Relaxed structures from a DFT study of these cases:
- an O vacancy with added N near the interface of amorphous Al2O3 on amorphous InGa3Zn2O8
- an O vacancy near the interface of amorphous Al2O3 on amorphous InGa3Zn2O8

They can include metastable forms and reference structures, such as a clean host or a free molecule. Learned potentials proposed many of the starting structures, and made any amorphous part.

A periodic cell (Al52Ga30In10NO157Zn20, charge +3), relaxed in r2SCAN:
270
Lattice="11 0 0 0 11 0 0 0 25.3497" pbc="T T T"
O 7.885 9.369 0.211
Ga 8.348 3.922 0.294
O 0.32 9.908 0.304
In 2.564 3.874 0.408
Zn 7.531 0.3 0.632
O 5.604 7.156 0.629
Zn 3.661 0.641 0.681
Ga 9.608 9.095 0.924
Ga 5.562 5.213 0.95
Ga 3.457 7.312 1.026
O 8.968 5.484 1.129
O 5.875 3.185 1.184
O 3.705 5.437 1.178
In 0.007 6.196 1.241
O 1.54 7.721 1.221
O 9.004 2.827 1.634
O 3.054 2.271 1.659
Zn 10.951 2.888 1.687
O 3.324 10.083 1.742
O 0.411 1.014 1.769
Zn 1.476 9.675 1.92
O 6.273 0.346 2.14
O 9.001 10.553 2.125
O 0.79 4.484 2.321
O 9.873 7.79 2.32
Ga 6.032 2.082 2.608
O 6.022 5.496 2.793
Zn 8.32 6.388 2.759
O 3.97 7.793 2.791
Ga 10.31 0.387 3.119
O 7.265 7.984 3.071
Zn 8.685 3.627 3.319
Ga 2.815 2.001 3.433
Ga 5.648 7.261 3.368
In 7.297 10.005 3.41
Ga 3.887 9.868 3.462
O 0.377 9.832 3.597
O 4.64 2.547 3.851
Zn 4.755 4.575 3.878
O 0.953 6.735 3.903
O 7.241 2.419 3.979
Ga 10.701 8.078 3.953
O 2.884 0.345 4.139
Ga 1.264 4.833 4.065
O 9.966 1.827 4.269
O 8.72 5.221 4.312
Zn 2.802 7.145 4.316
O 5.455 9.783 4.407
O 1.737 2.951 4.546
O 3.108 5.217 4.701
O 2.996 8.906 5.049
O 8.579 10.657 4.961
Zn 1.62 10.312 5.096
Ga 8.286 1.495 5.238
O 5.218 7.211 5.197
Ga 5.476 2.449 5.547
O 5.882 4.264 5.633
O 10.001 7.986 5.627
Zn 10.704 2.894 5.768
O 0.497 4.694 5.808
Ga 4.684 8.852 5.974
O 6.648 1.204 6.234
In 7.791 4.983 6.2
Zn 4.8 5.839 6.419
O 8.757 2.869 6.506
In 2.418 3.864 6.497
Zn 10.669 6.293 6.546
O 4.006 2.424 6.711
In 8.989 9.493 6.66
O 0.557 10.304 6.661
O 4.527 10.429 7.019
O 6.976 9.09 7.211
O 0.894 2.429 7.363
Ga 6.311 10.795 7.439
O 9.121 5.771 7.533
O 1.215 7.046 7.467
Zn 1.561 0.619 7.59
O 6.276 5.974 7.72
Ga 0.786 8.764 7.715
O 3.607 5.079 7.767
O 4.183 8.002 7.797
O 8.629 0.19 8.093
Ga 4.37 1.868 8.412
In 7.916 2.209 8.423
O 10.04 8.873 8.439
Zn 2.793 6.726 8.538
Ga 3.806 9.737 8.659
O 3.043 0.7 8.849
O 6.031 1.138 8.764
In 6.117 7.782 8.829
O 1.99 9.395 8.919
Ga 5.374 4.786 8.961
Ga 0.201 2.658 9.082
O 7.034 3.94 9.164
Zn 8.685 5.071 9.252
O 9.526 3.183 9.555
O 0.093 0.845 9.674
O 4.375 3.242 9.654
O 1.41 3.903 9.706
O 5.399 9.653 9.667
Ga 9.455 10.911 9.767
Ga 9.459 7.903 9.859
O 4.922 6.214 10.093
O 7.713 7.417 10.122
Zn 1.726 10.94 10.247
O 9.975 6.241 10.454
Zn 6.2 0.208 10.559
Ga 2.852 3.2 10.645
O 8.122 0.937 10.653
O 2.162 6.809 10.669
O 9.816 9.457 10.966
In 0.663 5.291 11.178
O 2.851 9.812 11.308
O 2.298 1.638 11.423
Ga 3.836 6.109 11.541
In 9.035 2.592 11.678
Zn 8.088 6.416 11.788
Ga 2.146 8.288 11.88
O 2.98 4.497 11.977
O 5.232 0.894 12.13
O 10.968 3.431 12.113
O 8.239 4.574 12.16
Zn 3.495 0.198 12.463
O 5.578 5.273 12.566
Ga 0.959 1.613 12.742
O 3.567 7.442 12.84
Ga 9.888 9.158 12.799
O 10.175 1.093 12.929
O 8.345 8.02 12.993
O 0.602 8.327 12.985
N 5.604 4.286 13.288
O 0.551 5.692 13.272
O 1.836 0.108 13.516
Ga 6.299 1.189 13.549
O 7.724 2.333 13.505
Zn 3.559 3.717 13.679
Al 7.92 4.129 13.832
Al 0.207 4.081 13.857
O 1.565 2.852 13.982
Al 0.637 7.089 14.304
Ga 7.2 8.738 14.253
O 6.705 10.494 14.267
O 9.689 9.962 14.445
O 9.581 4.006 14.552
Al 3.775 7.534 14.638
Ga 9.669 0.867 14.715
O 7.492 5.619 14.781
O 4.189 5.758 15.014
O 5.754 7.699 14.986
O 3.387 9.306 15.076
Al 2.047 10.538 15.142
O 2.106 6.896 15.205
O 5.542 1.564 15.264
O 10.26 7.368 15.37
O 3.284 3.5 15.643
Al 5.852 5.828 15.598
Al 1.578 2.548 15.849
O 0.844 4.362 15.779
Al 8.691 6.586 15.788
O 10.72 1.975 15.87
Al 2.572 5.247 15.864
Al 6.547 0.246 16.031
O 8.362 0.471 16.01
O 8.088 8.348 15.974
Al 9.994 9.071 16.034
O 0.712 9.73 16.02
O 2.422 0.998 16.059
Al 4.764 2.78 16.335
Al 9.994 3.73 16.336
O 5.864 4.174 16.475
Al 4.056 9.395 16.73
O 5.724 9.851 16.67
O 8.299 3.063 16.768
O 9.127 5.313 16.911
Al 6.36 8.185 16.914
O 6.796 6.401 17.109
O 4.296 7.711 17.159
Al 7.439 4.519 17.29
Al 8.334 1.494 17.444
O 2.676 5.386 17.604
O 2.935 10.226 17.669
O 6.688 1.056 17.76
O 1.654 2.643 17.785
Al 1.194 9.67 17.763
O 4.316 2.003 17.863
Al 2.714 1.046 18.03
O 10.233 9.186 18.025
O 10.435 3.546 18.163
Al 2.997 7.039 18.206
O 1.498 7.997 18.206
Al 1.359 4.39 18.415
O 0.914 0.27 18.499
O 9.48 0.981 18.602
Al 0.051 1.905 18.585
O 0.272 5.769 18.598
O 6.913 8.467 18.559
Al 9.61 5.104 18.934
Al 5.595 1.655 19.042
O 7.651 4.833 19.023
Al 7.387 6.791 19.012
Al 10.884 7.456 18.992
O 9.13 6.913 19.072
Al 9.597 10.354 19.345
O 4.685 9.244 19.671
O 3.547 6.745 19.829
Al 6.413 9.716 19.77
O 3.013 0.82 19.859
O 6.263 2.885 20.143
O 2.006 4.232 20.11
O 6.063 6.395 20.13
O 8.109 10.14 20.2
O 5.871 0.443 20.291
O 0.533 1.945 20.272
Al 1.216 0.205 20.422
Al 6.269 4.657 20.574
O 2.087 9.584 20.561
Al 3.707 10.359 20.645
O 9.903 4.744 20.651
O 0.269 7.454 20.721
Al 4.929 7.732 20.682
O 10.602 10.379 20.747
Al 3.056 5.447 20.886
Al 1.426 2.997 21.284
O 4.507 4.532 21.359
O 6.426 8.701 21.35
Al 6.775 1.672 21.532
Al 0.155 5.797 21.566
Al 1.797 8.109 21.584
O 3.681 8.202 21.928
Al 7.807 9.636 21.902
O 8.44 2.362 21.969
O 7.341 4.876 22.033
O 1.909 6.216 21.977
Al 9.018 4.212 22.106
O 1.187 0.412 22.238
O 2.796 2.485 22.323
O 0.472 3.955 22.392
O 4.044 10.927 22.394
Al 10.797 10.233 22.562
O 7.067 0.109 22.653
Al 4.281 3.366 22.671
O 9.254 9.088 22.733
O 5.761 2.427 22.809
O 9.891 5.966 22.834
Al 2.638 0.827 23.035
O 0.928 8.839 23.064
O 5.142 6.401 23.257
Al 6.707 5.773 23.429
Al 9.381 7.478 23.549
Al 4.298 7.875 23.52
Al 5.469 10.788 23.471
Al 8.88 1.784 23.597
O 10.153 0.572 23.897
O 9.379 3.606 23.971
O 7.687 7.148 23.983
Al 0.151 3.99 24.088
O 5.514 9.115 24.058
O 4.196 3.504 24.429
O 2.227 0.534 24.691
Al 5.817 2.564 24.741
O 2.984 7.992 24.667
O 6.749 4.606 24.812
Al 1.159 8.403 24.806
O 5.214 0.835 24.869
O 7.624 1.912 24.85
O 1.018 5.195 24.996
O 10.373 7.712 24.999
Al 6.684 8.196 25.044
O 0.66 2.624 25.1
Al 0.535 0.759 25.252

A periodic cell (Al52Ga30In10NO157Zn20, charge -1), relaxed in r2SCAN:
270
Lattice="11 0 0 0 11 0 0 0 25.3497" pbc="T T T"
Ga 8.365 3.9 0.242
O 7.864 9.361 0.237
O 0.28 9.897 0.292
In 2.516 3.894 0.435
Zn 7.559 0.316 0.718
Zn 3.602 0.667 0.684
O 5.632 7.192 0.788
Ga 9.583 9.076 0.937
Ga 5.542 5.229 0.969
Ga 3.422 7.334 1.019
O 5.785 3.178 1.217
O 3.683 5.464 1.16
O 8.941 5.457 1.177
O 1.503 7.718 1.204
In 10.973 6.179 1.251
O 8.97 2.814 1.627
O 2.986 2.282 1.681
Zn 10.918 2.861 1.704
O 3.288 10.096 1.736
O 0.35 0.978 1.771
Zn 1.436 9.701 1.911
O 8.978 10.54 2.146
O 6.27 0.337 2.185
O 0.775 4.459 2.334
O 9.861 7.783 2.336
Ga 6.031 2.08 2.63
O 5.996 5.488 2.816
Zn 8.299 6.382 2.799
O 3.911 7.811 2.795
Ga 10.28 0.366 3.171
O 7.258 7.977 3.152
Zn 8.687 3.642 3.308
Ga 5.609 7.273 3.323
Ga 2.817 2.004 3.464
Ga 3.839 9.848 3.463
In 7.281 9.999 3.482
O 0.373 9.821 3.608
O 4.643 2.522 3.878
Zn 4.772 4.558 3.93
O 0.96 6.716 3.885
O 7.264 2.419 3.967
Ga 10.709 8.059 3.968
O 2.847 0.334 4.13
Ga 1.264 4.809 4.086
O 9.994 1.851 4.284
O 8.707 5.21 4.33
Zn 2.801 7.132 4.375
O 5.411 9.771 4.403
O 1.745 2.941 4.579
O 3.103 5.197 4.687
O 8.66 10.664 4.936
O 2.954 8.92 5.064
Zn 1.594 10.345 5.146
Ga 8.303 1.498 5.242
O 5.128 7.221 5.162
Ga 5.493 2.427 5.58
O 5.9 4.244 5.641
O 10.009 7.97 5.631
O 0.517 4.69 5.83
Zn 10.703 2.895 5.864
Ga 4.636 8.863 5.998
O 6.654 1.128 6.157
In 7.804 4.971 6.251
Zn 4.796 5.858 6.418
O 8.763 2.842 6.519
In 2.434 3.853 6.545
Zn 10.746 6.318 6.612
O 4.042 2.43 6.741
In 9.107 9.54 6.702
O 0.521 10.281 6.686
O 4.551 10.453 7.017
O 7.067 9.137 7.202
O 0.952 2.432 7.427
O 1.366 7.052 7.429
O 9.201 5.707 7.51
Ga 6.329 10.798 7.469
O 3.631 5.095 7.749
O 6.301 6.022 7.655
Zn 1.483 0.552 7.793
O 4.213 8.056 7.821
Ga 0.855 8.728 7.764
O 8.808 0.217 8.092
Ga 4.441 1.92 8.457
In 8.033 2.214 8.508
O 10.115 8.797 8.454
O 6.122 1.188 8.74
Zn 2.877 6.704 8.728
Ga 3.86 9.799 8.698
In 6.175 7.822 8.807
O 3.147 0.742 8.905
Ga 5.441 4.835 8.948
O 2.012 9.566 8.873
O 7.124 4.008 9.058
Ga 0.359 2.739 9.192
Zn 8.78 5.134 9.296
O 9.648 3.219 9.54
O 5.522 9.746 9.621
O 0.244 0.868 9.684
O 4.493 3.305 9.66
O 1.592 3.971 9.772
Ga 9.578 10.938 9.796
Ga 9.528 7.892 9.935
O 4.84 6.288 9.982
O 7.801 7.295 9.965
Zn 1.908 0.052 10.386
O 10.097 6.222 10.381
Zn 6.29 0.289 10.645
O 8.216 1.017 10.566
O 2.053 6.975 10.595
Ga 3.044 3.348 10.781
O 9.829 9.479 10.969
In 0.78 5.4 11.232
O 3.012 9.805 11.31
O 2.437 1.75 11.478
In 9.182 2.601 11.685
Zn 7.868 6.312 11.749
Ga 4.442 6.318 11.8
Ga 2.191 8.299 11.908
O 3.377 4.697 12.005
O 5.311 1.101 12.11
O 0.052 3.531 12.07
O 8.27 4.472 12.104
O 6.092 6.864 12.409
Zn 3.701 0.169 12.536
O 10.298 1.074 12.801
Ga 1.071 1.571 12.767
Ga 9.856 9.126 12.834
O 8.501 7.871 12.905
O 3.493 7.469 12.958
O 0.627 8.348 13.024
O 0.634 5.679 13.336
Ga 6.105 2.095 13.448
O 1.968 0.064 13.47
O 8.004 2.128 13.565
Ga 6.75 8.213 13.553
Zn 3.943 4.009 13.715
O 6.54 10.001 13.735
N 5.917 3.923 13.793
Al 7.902 4.109 13.803
Al 0.187 4.07 13.866
O 1.432 2.8 14.032
Al 0.661 7.092 14.343
O 9.709 10.066 14.401
Ga 9.433 0.988 14.562
O 9.573 3.928 14.572
O 7.642 5.636 14.769
Al 3.746 7.48 14.803
O 4.079 5.678 14.933
O 5.752 7.477 15.03
O 5.526 1.374 15.125
Al 5.859 5.423 15.068
O 3.362 9.292 15.076
Al 2.003 10.475 15.108
O 2.068 6.873 15.328
Al 6.489 10.847 15.255
O 10.282 7.32 15.393
O 3.285 3.418 15.576
Al 1.548 2.518 15.821
O 8.075 0.409 15.878
O 10.587 1.897 15.894
O 0.844 4.303 15.854
Al 2.535 5.158 15.856
Al 8.678 6.575 15.909
Al 9.919 9.048 15.909
O 2.331 0.934 16.037
O 8.217 8.347 16.046
O 0.674 9.684 16.027
Al 4.848 2.744 16.16
Al 9.872 3.573 16.375
O 5.754 9.788 16.443
O 5.827 4.209 16.514
Al 6.518 8.137 16.695
Al 4.092 9.382 16.701
O 8.144 2.919 16.946
O 9.132 5.177 16.954
O 4.178 7.677 17.042
O 7.01 6.412 17.172
Al 7.373 4.521 17.335
Al 8.043 1.248 17.446
O 2.652 5.32 17.607
O 4.408 1.967 17.656
O 2.965 10.202 17.661
O 1.652 2.572 17.768
Al 1.195 9.636 17.753
Al 2.788 1.036 17.899
Al 2.975 6.991 18.137
O 10.287 9.136 18.136
O 10.44 3.476 18.202
O 1.507 7.974 18.226
O 6.624 0.634 18.315
Al 1.298 4.34 18.358
O 6.894 8.568 18.428
O 9.439 0.834 18.475
Al 0.023 1.808 18.518
O 0.989 0.22 18.585
O 0.244 5.74 18.648
Al 9.566 5.064 18.939
Al 7.383 6.902 18.917
Al 10.868 7.46 18.957
O 7.628 4.777 19.092
O 9.12 6.894 19.101
Al 5.236 1.587 19.202
Al 6.471 10.086 19.337
Al 9.54 10.266 19.346
O 3.5 0.959 19.666
O 4.837 9.374 19.697
O 3.565 6.808 19.777
O 6.052 2.942 20.134
O 2.006 4.233 20.077
O 6.082 6.47 20.069
O 0.572 1.908 20.244
O 8.038 10.056 20.223
Al 1.079 0.163 20.475
Al 6.286 4.731 20.493
O 5.82 0.497 20.625
Al 5.011 7.838 20.646
O 2.21 9.763 20.615
O 9.881 4.713 20.678
O 0.287 7.541 20.686
Al 3.885 10.508 20.679
Al 3.042 5.502 20.819
O 10.52 10.355 20.783
Al 1.402 3.033 21.252
O 4.476 4.636 21.412
Al 6.656 1.856 21.477
Al 0.125 5.858 21.511
Al 1.831 8.162 21.54
O 6.339 8.544 21.686
O 1.881 6.244 21.919
O 3.684 8.171 21.904
Al 7.692 9.557 21.893
O 8.34 2.346 21.989
O 7.287 4.892 22.037
Al 8.978 4.223 22.153
O 1.101 0.418 22.281
O 2.786 2.455 22.264
O 0.488 3.958 22.407
O 4.015 10.933 22.495
Al 10.719 10.185 22.593
Al 4.224 3.414 22.669
O 9.19 9.057 22.723
O 9.879 6.049 22.766
O 7.197 0.078 22.874
O 5.716 2.474 22.857
Al 2.577 0.829 23.052
O 0.914 8.841 23.05
Al 8.517 1.337 23.466
Al 6.661 5.763 23.456
O 5.087 6.385 23.517
Al 4.296 7.906 23.504
Al 5.471 10.794 23.541
Al 9.327 7.477 23.556
O 10.03 0.475 23.888
O 9.322 3.796 23.962
Al 0.09 3.969 24.081
O 7.665 7.102 24.069
O 5.448 9.142 24.189
O 4.106 3.491 24.436
O 2.156 0.559 24.709
O 2.96 8.015 24.657
Al 5.763 2.6 24.776
O 6.696 4.572 24.843
Al 1.131 8.392 24.792
O 5.175 0.868 24.91
O 7.59 1.911 24.877
O 0.974 5.168 25.009
O 10.343 7.702 24.999
O 0.553 2.599 25.103
Al 6.651 8.183 25.088
Al 0.444 0.752 25.241

A periodic cell (Al52Ga30In10NO157Zn20, net moment 1 μB), relaxed in r2SCAN:
270
Lattice="11 0 0 0 11 0 0 0 25.3497" pbc="T T T"
Ga 8.349 3.902 0.234
O 7.851 9.37 0.226
O 0.265 9.898 0.283
In 2.497 3.894 0.437
Zn 7.548 0.323 0.718
Zn 3.589 0.669 0.68
O 5.598 7.19 0.746
Ga 9.568 9.082 0.93
Ga 5.525 5.229 0.963
Ga 3.415 7.334 1.006
O 5.772 3.184 1.21
O 3.667 5.463 1.159
O 8.93 5.458 1.168
O 1.494 7.719 1.197
In 10.964 6.182 1.252
O 8.959 2.817 1.617
O 2.973 2.281 1.677
Zn 10.905 2.858 1.698
O 3.274 10.094 1.725
O 0.34 0.977 1.764
Zn 1.422 9.699 1.902
O 8.964 10.546 2.138
O 6.255 0.344 2.184
O 0.769 4.452 2.326
O 9.847 7.789 2.329
Ga 6.021 2.088 2.623
O 5.987 5.498 2.803
Zn 8.284 6.398 2.778
O 3.904 7.81 2.783
O 7.239 7.989 3.117
Ga 10.269 0.367 3.163
Zn 8.671 3.674 3.279
Ga 5.598 7.278 3.325
Ga 3.827 9.849 3.449
Ga 2.805 2.001 3.458
In 7.267 10.005 3.477
O 0.359 9.821 3.6
O 7.262 2.446 3.945
O 4.629 2.53 3.869
Zn 4.755 4.567 3.908
O 0.93 6.706 3.872
Ga 10.692 8.062 3.963
O 2.842 0.332 4.129
Ga 1.248 4.8 4.079
O 9.995 1.851 4.28
O 8.703 5.233 4.316
Zn 2.775 7.125 4.331
O 5.395 9.757 4.396
O 1.737 2.936 4.581
O 3.088 5.199 4.679
O 8.648 10.674 4.927
O 2.925 8.905 5.041
Zn 1.579 10.341 5.132
Ga 8.297 1.516 5.212
O 5.127 7.211 5.157
Ga 5.474 2.442 5.567
O 5.888 4.253 5.624
O 10.018 7.988 5.64
O 0.507 4.687 5.827
Zn 10.696 2.891 5.861
Ga 4.596 8.842 5.975
O 6.637 1.132 6.108
In 7.798 4.976 6.226
Zn 4.786 5.848 6.409
O 8.746 2.852 6.505
In 2.429 3.85 6.532
Zn 10.734 6.316 6.595
O 4.037 2.429 6.744
In 9.118 9.57 6.697
O 0.522 10.285 6.687
O 4.521 10.437 6.991
O 7.081 9.158 7.204
O 0.947 2.439 7.438
Ga 6.297 10.803 7.385
O 9.185 5.72 7.501
O 1.335 7.041 7.458
O 6.299 6.007 7.645
Zn 1.493 0.562 7.77
O 3.628 5.08 7.75
O 4.199 8.037 7.789
Ga 0.841 8.728 7.761
O 8.85 0.247 8.085
Ga 4.437 1.919 8.46
In 8.034 2.211 8.491
O 10.106 8.826 8.475
O 6.12 1.162 8.697
Zn 2.873 6.696 8.706
Ga 3.848 9.779 8.674
In 6.175 7.816 8.769
O 3.143 0.734 8.895
Ga 5.436 4.827 8.941
O 2.007 9.549 8.872
O 7.116 3.994 9.072
Ga 0.361 2.734 9.203
Zn 8.768 5.124 9.27
O 9.646 3.22 9.546
O 5.486 9.694 9.614
O 0.245 0.873 9.708
O 4.496 3.294 9.674
O 1.598 3.956 9.816
Ga 9.588 10.929 9.789
Ga 9.502 7.896 9.932
O 4.848 6.294 9.964
O 7.776 7.308 9.976
Zn 1.907 0.051 10.365
O 10.051 6.22 10.405
Zn 6.311 0.217 10.551
O 8.21 1.003 10.565
O 2.091 6.937 10.611
Ga 3.065 3.352 10.82
O 9.799 9.473 10.987
In 0.751 5.397 11.205
O 2.998 9.797 11.291
O 2.453 1.747 11.502
In 9.17 2.582 11.682
Zn 7.843 6.308 11.738
Ga 4.423 6.372 11.764
Ga 2.187 8.298 11.887
O 5.333 0.972 12.039
O 3.468 4.699 12.036
O 10.991 3.551 12.077
O 8.157 4.435 12.128
O 6.076 6.898 12.41
Zn 3.686 0.144 12.51
O 10.31 1.04 12.799
Ga 1.081 1.538 12.778
Ga 9.856 9.123 12.845
O 3.49 7.488 12.972
O 8.509 7.844 12.953
O 0.633 8.35 12.995
O 0.67 5.668 13.31
Ga 6.194 1.857 13.364
O 1.985 0.048 13.485
Ga 6.751 8.245 13.529
O 8.057 2.085 13.626
N 5.957 3.711 13.657
Zn 4.072 4.128 13.759
Al 7.883 4.105 13.843
O 6.592 10.039 13.774
Al 0.181 4.074 13.85
O 1.396 2.79 14.031
Al 0.719 7.092 14.285
O 9.718 10.031 14.44
Ga 9.459 0.947 14.575
O 9.56 4.016 14.588
O 7.553 5.642 14.777
Al 3.756 7.52 14.81
O 4.195 5.726 15.021
O 5.541 1.373 15.104
O 5.78 7.618 15.075
O 3.404 9.319 15.092
Al 2.04 10.488 15.13
O 2.105 6.851 15.29
O 10.356 7.313 15.346
Al 6.507 10.852 15.307
O 3.304 3.449 15.535
Al 5.901 5.787 15.559
Al 8.8 6.525 15.744
Al 1.527 2.525 15.812
O 8.096 0.375 15.92
O 10.584 1.912 15.877
O 0.847 4.311 15.855
Al 2.551 5.163 15.861
O 2.351 0.965 16.039
Al 9.973 9.025 15.959
O 0.713 9.684 16.035
O 8.287 8.238 16.097
Al 4.813 2.696 16.152
Al 9.876 3.579 16.377
O 5.883 4.114 16.403
O 5.776 9.818 16.509
Al 6.605 8.213 16.729
Al 4.111 9.379 16.735
O 9.057 5.198 16.926
O 8.171 2.887 16.952
O 4.123 7.67 17.031
O 6.732 6.364 17.153
Al 7.379 4.44 17.339
Al 8.051 1.226 17.475
O 2.651 5.322 17.61
O 4.402 1.967 17.663
O 2.966 10.216 17.657
O 1.639 2.588 17.765
Al 1.213 9.646 17.765
Al 2.773 1.046 17.914
O 10.268 9.142 18.097
O 10.42 3.491 18.192
Al 2.945 6.995 18.151
O 1.482 7.979 18.231
O 6.624 0.63 18.331
Al 1.284 4.354 18.353
O 9.451 0.838 18.488
Al 0.017 1.822 18.528
O 6.913 8.54 18.457
O 0.989 0.234 18.578
O 0.213 5.751 18.594
Al 9.551 5.077 18.943
Al 7.327 6.84 18.92
Al 10.837 7.458 18.949
O 7.591 4.795 19.068
O 9.077 6.885 19.068
Al 5.229 1.575 19.214
Al 9.54 10.265 19.343
Al 6.463 10.073 19.372
O 3.488 0.961 19.67
O 4.812 9.368 19.662
O 3.539 6.812 19.783
O 6.052 2.927 20.135
O 1.969 4.255 20.077
O 6.042 6.451 20.087
O 0.56 1.916 20.245
O 8.043 10.078 20.222
Al 1.073 0.168 20.476
Al 6.229 4.714 20.526
O 5.801 0.478 20.626
Al 4.99 7.843 20.643
O 2.193 9.761 20.595
O 9.863 4.719 20.67
O 0.266 7.522 20.673
Al 3.872 10.496 20.677
Al 3.021 5.508 20.829
O 10.525 10.34 20.771
Al 1.384 3.044 21.255
O 4.449 4.614 21.397
Al 6.651 1.831 21.489
Al 0.114 5.851 21.529
Al 1.811 8.166 21.535
O 6.332 8.581 21.63
O 1.87 6.259 21.93
O 3.671 8.199 21.893
Al 7.689 9.574 21.892
O 8.332 2.352 21.981
O 7.266 4.889 22.034
Al 8.957 4.226 22.149
O 1.089 0.419 22.275
O 2.762 2.46 22.263
O 0.472 3.981 22.401
O 3.998 10.94 22.488
Al 10.707 10.188 22.592
Al 4.205 3.406 22.673
O 9.179 9.064 22.72
O 9.849 6.048 22.763
O 7.183 0.103 22.856
O 5.698 2.471 22.851
O 0.898 8.841 23.04
Al 2.561 0.831 23.051
Al 8.517 1.36 23.468
Al 6.643 5.769 23.452
O 5.067 6.388 23.454
Al 4.277 7.91 23.494
Al 5.455 10.803 23.534
Al 9.309 7.481 23.554
O 10.021 0.481 23.881
O 9.309 3.783 23.952
Al 0.075 3.971 24.081
O 7.643 7.113 24.055
O 5.442 9.145 24.16
O 4.09 3.493 24.435
O 2.944 8.015 24.644
O 2.143 0.556 24.705
Al 5.748 2.601 24.775
O 6.68 4.579 24.834
Al 1.116 8.391 24.785
O 5.162 0.869 24.906
O 7.574 1.918 24.874
O 0.957 5.171 25.005
O 10.328 7.703 24.993
O 0.545 2.599 25.094
Al 6.636 8.195 25.08
Al 0.433 0.753 25.239
